Relaxed structures: BaBiSe2F

A uniaxial stress strained BaBiSe2F along [110]. Positive strain is tensile. Indices refer to the conventional cell of the ordered crystal (P4/nmm). The atoms and the rest of the lattice relaxed, so that the only stress is the imposed one.

BaBiSe2F (P4/nmm), unstable to distortion according to a learned potential, relaxed in PBEsol (GPAW):
{"group": "P4/nmm", "origin": 2, "cell": {"a": 4.234, "c": 14.807}, "sites": [["Ba", "2c", 0.25, 0.25, 0.8948], ["Bi", "2c", 0.25, 0.25, 0.3762], ["F", "2a", 0.25, 0.75, 0], ["Se", "2c", 0.25, 0.25, 0.1993], ["Se", "2c", 0.25, 0.25, 0.6007]]}

BaBiSe2F (P4/nmm), unstable to distortion according to a learned potential, relaxed in r2SCAN (VASP):
{"group": "P4/nmm", "origin": 2, "cell": {"a": 4.277, "c": 14.916}, "sites": [["Ba", "2c", 0.25, 0.25, 0.8957], ["Bi", "2c", 0.25, 0.25, 0.3735], ["F", "2a", 0.25, 0.75, 0], ["Se", "2c", 0.25, 0.25, 0.1982], ["Se", "2c", 0.25, 0.25, 0.6035]]}

BaBiSe2F (P4/nmm), +0.5% uniaxial strain along [110], relaxed in HSE06 (VASP):
{"group": "Cmme", "cell": {"a": 6.018, "b": 6.051, "c": 14.952}, "sites": [["Ba", "4g", 0, 0.25, 0.1047], ["Bi", "4g", 0, 0.25, 0.6263], ["F", "4a", 0.25, 0, 0], ["Se", "4g", 0, 0.25, 0.3961], ["Se", "4g", 0, 0.25, 0.8004]]}

BaBiSe2F (P4/nmm), +0.5% uniaxial strain along [110], relaxed in PBEsol (GPAW):
{"group": "Cmme", "cell": {"a": 5.987, "b": 6.018, "c": 14.765}, "sites": [["Ba", "4g", 0, 0.25, 0.1052], ["Bi", "4g", 0, 0.25, 0.6237], ["F", "4a", 0.25, 0, 0], ["Se", "4g", 0, 0.25, 0.3987], ["Se", "4g", 0, 0.25, 0.801]]}

BaBiSe2F (P4/nmm), +0.5% uniaxial strain along [110], relaxed in r2SCAN (VASP):
{"group": "Cmme", "cell": {"a": 6.047, "b": 6.078, "c": 14.875}, "sites": [["Ba", "4g", 0, 0.25, 0.1043], ["Bi", "4g", 0, 0.25, 0.6265], ["F", "4a", 0.25, 0, 0], ["Se", "4g", 0, 0.25, 0.3959], ["Se", "4g", 0, 0.25, 0.8022]]}

BaBiSe2F (P4/nmm), +1% uniaxial strain along [110], relaxed in HSE06 (VASP):
{"group": "Cmme", "cell": {"a": 6.016, "b": 6.081, "c": 14.921}, "sites": [["Ba", "4g", 0, 0.25, 0.1046], ["Bi", "4g", 0, 0.25, 0.6263], ["F", "4a", 0.25, 0, 0], ["Se", "4g", 0, 0.25, 0.3956], ["Se", "4g", 0, 0.25, 0.8008]]}

BaBiSe2F (P4/nmm), +1% uniaxial strain along [110], relaxed in PBEsol (GPAW):
{"group": "Cmme", "cell": {"a": 5.986, "b": 6.048, "c": 14.722}, "sites": [["Ba", "4g", 0, 0.25, 0.1052], ["Bi", "4g", 0, 0.25, 0.6236], ["F", "4a", 0.25, 0, 0], ["Se", "4g", 0, 0.25, 0.3981], ["Se", "4g", 0, 0.25, 0.8014]]}

BaBiSe2F (P4/nmm), +1% uniaxial strain along [110], relaxed in r2SCAN (VASP):
{"group": "Cmme", "cell": {"a": 6.046, "b": 6.109, "c": 14.835}, "sites": [["Ba", "4g", 0, 0.25, 0.1043], ["Bi", "4g", 0, 0.25, 0.6265], ["F", "4a", 0.25, 0, 0], ["Se", "4g", 0, 0.25, 0.3954], ["Se", "4g", 0, 0.25, 0.8026]]}

BaBiSe2F (P4/nmm), +1.5% uniaxial strain along [110], relaxed in HSE06 (VASP):
{"group": "Cmme", "cell": {"a": 6.014, "b": 6.111, "c": 14.889}, "sites": [["Ba", "4g", 0, 0.25, 0.1046], ["Bi", "4g", 0, 0.25, 0.6263], ["F", "4a", 0.25, 0, 0], ["Se", "4g", 0, 0.25, 0.3952], ["Se", "4g", 0, 0.25, 0.8011]]}

BaBiSe2F (P4/nmm), +1.5% uniaxial strain along [110], relaxed in PBEsol (GPAW):
{"group": "Cmme", "cell": {"a": 5.986, "b": 6.078, "c": 14.681}, "sites": [["Ba", "4g", 0, 0.25, 0.1052], ["Bi", "4g", 0, 0.25, 0.6235], ["F", "4a", 0.25, 0, 0], ["Se", "4g", 0, 0.25, 0.3974], ["Se", "4g", 0, 0.25, 0.8018]]}

BaBiSe2F (P4/nmm), +1.5% uniaxial strain along [110], relaxed in r2SCAN (VASP):
{"group": "Cmme", "cell": {"a": 6.045, "b": 6.139, "c": 14.795}, "sites": [["Ba", "4g", 0, 0.25, 0.1043], ["Bi", "4g", 0, 0.25, 0.6264], ["F", "4a", 0.25, 0, 0], ["Se", "4g", 0, 0.25, 0.3948], ["Se", "4g", 0, 0.25, 0.8029]]}

BaBiSe2F (P4/nmm), +1.5% uniaxial strain along [110], other dimensions held, relaxed in HSE06 (VASP):
{"group": "Cmme", "cell": {"a": 6.021, "b": 6.111, "c": 14.99}, "sites": [["Ba", "4g", 0, 0.25, 0.1043], ["Bi", "4g", 0, 0.25, 0.6269], ["F", "4a", 0.25, 0, 0], ["Se", "4g", 0, 0.25, 0.3957], ["Se", "4g", 0, 0.25, 0.8008]]}

BaBiSe2F (P4/nmm), +1.5% uniaxial strain along [110], other dimensions held, relaxed in PBEsol (GPAW):
{"group": "Cmme", "cell": {"a": 5.988, "b": 6.078, "c": 14.808}, "sites": [["Ba", "4g", 0, 0.25, 0.1047], ["Bi", "4g", 0, 0.25, 0.6242], ["F", "4a", 0.25, 0, 0], ["Se", "4g", 0, 0.25, 0.3988], ["Se", "4g", 0, 0.25, 0.8013]]}

BaBiSe2F (P4/nmm), +1.5% uniaxial strain along [110], other dimensions held, relaxed in r2SCAN (VASP):
{"group": "Cmme", "cell": {"a": 6.048, "b": 6.139, "c": 14.916}, "sites": [["Ba", "4g", 0, 0.25, 0.1039], ["Bi", "4g", 0, 0.25, 0.6271], ["F", "4a", 0.25, 0, 0], ["Se", "4g", 0, 0.25, 0.3957], ["Se", "4g", 0, 0.25, 0.8025]]}
